Relaxed structures: P63/mmc WS2(0001) on P63mc Al4SiC4(10-10)

8 cells of WS2(0001) on 1 of Al4SiC4(10-10), with [11-20] along [1-210]; the film is strained by +3.2% and −1.4% in the plane and +0.1% along its normal. The learned potential PET-MAD placed the film on the substrate, for up to three pairs of terminations. DFT then relaxed up to 6 Å on each side of the interface, with the rest of the substrate held and the rest of the film rigid, and the same atoms of each slab alone.

The interface (64 Al, 64 C, 64 S, 16 Si and 32 W atoms), relaxed in r2SCAN+rVV10:
240
Lattice="3.2699 0 0 0 21.6436 0 0 0 60.48" pbc="T T F"
Al 3.267 9.301 7.495
C 3.266 11.26 7.473
Al 3.267 13.108 7.773
Al 3.265 4.296 7.919
C 3.268 6.148 7.972
C 1.633 8.721 8.309
C 1.635 19.44 8.424
Al 1.634 21.414 8.402
Si 1.633 6.824 8.546
Al 1.631 11.005 8.464
C 1.633 14.046 8.644
C 1.632 3.312 8.654
Si 1.633 17.735 8.853
C 3.269 0.304 9.206
Al 3.269 2.263 9.384
Al 3.269 19.76 9.422
Al 3.268 15.06 9.454
C 3.267 17.047 9.535
Al 1.634 9.031 10.294
Al 1.636 4.339 10.439
C 1.633 11.206 10.392
C 1.635 6.318 10.514
Al 1.636 13.099 10.472
Al 3.268 0.038 11.24
C 3.268 8.739 11.3
Al 3.268 10.827 11.336
C 3.268 19.523 11.325
C 3.269 3.289 11.377
Si 3.269 6.875 11.377
C 3.268 14.152 11.396
Si 3.268 17.68 11.452
C 1.633 0.391 12.208
Al 1.635 2.327 12.272
Al 1.633 15.107 12.313
C 1.634 17.078 12.315
Al 1.633 19.899 12.286
Al 0 4.308 13.229
C 0 6.264 13.229
Al 0 9.041 13.229
C 0 11.232 13.229
Al 0 13.139 13.229
Al 1.635 0.054 14.173
C 1.635 3.329 14.173
Si 1.635 6.856 14.173
C 1.635 8.715 14.173
Al 1.635 10.876 14.173
C 1.635 14.151 14.173
Si 1.635 17.678 14.173
C 1.635 19.537 14.173
C 0 0.411 15.117
Al 0 2.317 15.117
Al 0 15.13 15.117
C 0 17.085 15.117
Al 0 19.863 15.117
Al 1.635 4.308 16.061
C 1.635 6.264 16.061
Al 1.635 9.041 16.061
C 1.635 11.232 16.061
Al 1.635 13.139 16.061
Al 0 0.054 17.005
C 0 3.329 17.005
Si 0 6.856 17.005
C 0 8.715 17.005
Al 0 10.876 17.005
C 0 14.151 17.005
Si 0 17.678 17.005
C 0 19.537 17.005
C 1.635 0.411 17.948
Al 1.635 2.317 17.948
Al 1.635 15.13 17.948
C 1.635 17.085 17.948
Al 1.635 19.863 17.948
Al 0 4.308 18.893
C 0 6.264 18.893
Al 0 9.041 18.893
C 0 11.232 18.893
Al 0 13.139 18.893
Al 1.635 0.054 19.836
C 1.635 3.329 19.836
Si 1.635 6.856 19.836
C 1.635 8.715 19.836
Al 1.635 10.876 19.836
C 1.635 14.151 19.836
Si 1.635 17.678 19.836
C 1.635 19.537 19.836
C 0 0.411 20.78
Al 0 2.317 20.78
Al 0 15.13 20.78
C 0 17.085 20.78
Al 0 19.863 20.78
Al 1.635 4.308 21.724
C 1.635 6.264 21.724
Al 1.635 9.041 21.724
C 1.635 11.232 21.724
Al 1.635 13.139 21.724
Al 0 0.054 22.668
C 0 3.329 22.668
Si 0 6.856 22.668
C 0 8.715 22.668
Al 0 10.876 22.668
C 0 14.151 22.668
Si 0 17.678 22.668
C 0 19.537 22.668
C 1.635 0.411 23.612
Al 1.635 2.317 23.612
Al 1.635 15.13 23.612
C 1.635 17.085 23.612
Al 1.635 19.863 23.612
Al 0.001 4.271 24.541
C 0.009 6.262 24.533
Al 0.009 13.131 24.54
Al 0.014 9.093 24.568
C 0.015 11.214 24.633
C 1.631 3.313 25.43
Si 1.647 6.882 25.413
C 1.648 14.087 25.442
Si 1.635 17.688 25.417
C 1.65 8.734 25.541
C 1.627 19.542 25.54
Al 1.602 0.033 25.552
Al 1.651 10.881 25.626
C 0.003 17.066 26.237
Al 0.019 15.099 26.349
Al 3.257 2.269 26.452
Al 3.261 19.891 26.532
C 3.224 0.347 26.593
Al 1.634 4.287 27.314
C 1.659 6.27 27.297
Al 1.67 9.015 27.468
Al 1.662 13.119 27.463
C 1.673 11.161 27.663
Si 0.029 6.953 28.006
C 3.264 3.346 28.148
Si 0.009 17.52 28.064
C 0.031 14.195 28.168
C 0.036 8.652 28.446
C 0.008 19.459 28.469
Al 0.04 10.682 28.603
Al 3.135 21.568 28.588
C 1.649 17.038 28.889
Al 1.669 15.12 29.019
Al 1.619 2.514 29.125
Al 1.647 19.009 29.364
C 1.476 0.608 29.515
S 0.717 0.351 31.141
S 0.242 5.817 31.219
S 1.837 8.48 31.226
S 0.18 11.251 31.156
S 1.807 14.091 31.348
S 1.931 3.067 31.397
S 0.191 16.695 31.599
S 1.886 19.378 31.702
W 1.826 10.323 32.718
W 1.887 5.009 32.808
W 0.214 7.628 32.785
W 0.179 13.05 32.806
W 0.31 2.026 32.885
W 1.825 15.758 33.09
W 0.237 18.442 33.191
W 1.889 21.273 33.151
S 1.843 8.544 34.325
S 0.189 11.177 34.277
S 1.916 3.132 34.359
S 0.243 5.842 34.367
S 1.818 13.805 34.439
S 0.259 0.466 34.676
S 0.2 16.572 34.696
S 1.875 19.379 34.707
S 0.264 2.302 37.654
S 1.899 5.007 37.654
S 0.264 7.713 37.654
S 1.899 10.418 37.654
S 0.264 13.124 37.654
S 1.899 15.829 37.654
S 0.264 18.534 37.654
S 1.899 21.24 37.654
W 0.264 0.485 39.209
W 1.899 3.19 39.209
W 0.264 5.896 39.209
W 1.899 8.601 39.209
W 0.264 11.307 39.209
W 1.899 14.012 39.209
W 0.264 16.718 39.209
W 1.899 19.423 39.209
S 0.262 2.3 40.765
S 1.897 5.006 40.765
S 0.262 7.711 40.765
S 1.897 10.417 40.765
S 0.262 13.122 40.765
S 1.897 15.828 40.765
S 0.262 18.533 40.765
S 1.897 21.239 40.765
S 0.26 0.491 43.871
S 1.895 3.197 43.871
S 0.26 5.902 43.871
S 1.895 8.608 43.871
S 0.26 11.313 43.871
S 1.895 14.019 43.871
S 0.26 16.724 43.871
S 1.895 19.43 43.871
W 0.26 2.308 45.424
W 1.895 5.013 45.424
W 0.26 7.719 45.424
W 1.895 10.424 45.424
W 0.26 13.13 45.424
W 1.895 15.835 45.424
W 0.26 18.541 45.424
W 1.895 21.246 45.424
S 0.261 0.493 46.977
S 1.896 3.198 46.977
S 0.261 5.904 46.977
S 1.896 8.609 46.977
S 0.261 11.314 46.977
S 1.896 14.02 46.977
S 0.261 16.725 46.977
S 1.896 19.431 46.977
S 0.264 2.3 50.034
S 1.899 5.006 50.034
S 0.264 7.711 50.034
S 1.899 10.417 50.034
S 0.264 13.122 50.034
S 1.899 15.828 50.034
S 0.264 18.533 50.034
S 1.899 21.239 50.034
W 0.264 0.485 51.589
W 1.899 3.19 51.589
W 0.264 5.896 51.589
W 1.899 8.601 51.589
W 0.264 11.306 51.589
W 1.899 14.012 51.589
W 0.264 16.717 51.589
W 1.899 19.423 51.589
S 0.264 2.299 53.143
S 1.899 5.004 53.143
S 0.264 7.71 53.143
S 1.899 10.415 53.143
S 0.264 13.12 53.143
S 1.899 15.826 53.143
S 0.264 18.531 53.143
S 1.899 21.237 53.143

The strained slab of P63/mmc WS2(0001) alone (64 S and 32 W atoms), relaxed in r2SCAN+rVV10:
96
Lattice="3.2699 0 0 0 21.6436 0 0 0 35.84" pbc="T T F"
S 0.359 0.517 7.095
S 1.994 3.224 7.094
S 0.359 5.93 7.094
S 1.994 8.635 7.094
S 0.359 11.339 7.096
S 1.995 14.046 7.095
S 0.359 16.751 7.095
S 1.994 19.456 7.096
W 0.359 2.333 8.648
W 1.994 5.038 8.648
W 0.359 7.744 8.648
W 1.994 10.448 8.649
W 0.359 13.154 8.649
W 1.994 15.86 8.649
W 0.359 18.565 8.649
W 1.994 21.271 8.649
S 0.359 0.516 10.203
S 1.993 3.221 10.201
S 0.358 5.927 10.201
S 1.994 8.632 10.202
S 0.358 11.338 10.203
S 1.993 14.043 10.203
S 0.359 16.748 10.203
S 1.994 19.454 10.203
S 0.356 2.314 13.257
S 1.991 5.02 13.257
S 0.356 7.725 13.257
S 1.991 10.431 13.257
S 0.356 13.136 13.257
S 1.991 15.842 13.257
S 0.356 18.547 13.257
S 1.991 21.253 13.257
W 0.357 0.498 14.812
W 1.992 3.203 14.812
W 0.357 5.908 14.812
W 1.992 8.614 14.812
W 0.357 11.319 14.812
W 1.992 14.025 14.812
W 0.357 16.73 14.812
W 1.992 19.436 14.812
S 0.355 2.313 16.368
S 1.99 5.019 16.368
S 0.355 7.724 16.368
S 1.99 10.429 16.368
S 0.355 13.135 16.368
S 1.99 15.84 16.368
S 0.355 18.546 16.368
S 1.99 21.251 16.368
S 0.353 0.504 19.474
S 1.988 3.209 19.474
S 0.353 5.915 19.474
S 1.988 8.62 19.474
S 0.353 11.326 19.474
S 1.988 14.031 19.474
S 0.353 16.737 19.474
S 1.988 19.442 19.474
W 0.353 2.321 21.027
W 1.988 5.026 21.027
W 0.353 7.731 21.027
W 1.988 10.437 21.027
W 0.353 13.142 21.027
W 1.988 15.848 21.027
W 0.353 18.553 21.027
W 1.988 21.259 21.027
S 0.353 0.505 22.58
S 1.988 3.211 22.58
S 0.353 5.916 22.58
S 1.988 8.621 22.58
S 0.353 11.327 22.58
S 1.988 14.032 22.58
S 0.353 16.738 22.58
S 1.988 19.443 22.58
S 0.357 2.313 25.637
S 1.992 5.019 25.637
S 0.357 7.724 25.637
S 1.992 10.43 25.637
S 0.357 13.135 25.637
S 1.992 15.84 25.637
S 0.357 18.546 25.637
S 1.992 21.251 25.637
W 0.357 0.497 27.192
W 1.992 3.203 27.192
W 0.357 5.908 27.192
W 1.992 8.614 27.192
W 0.357 11.319 27.192
W 1.992 14.025 27.192
W 0.357 16.73 27.192
W 1.992 19.435 27.192
S 0.357 2.311 28.746
S 1.992 5.017 28.746
S 0.357 7.722 28.746
S 1.992 10.428 28.746
S 0.357 13.133 28.746
S 1.992 15.839 28.746
S 0.357 18.544 28.746
S 1.992 21.25 28.746
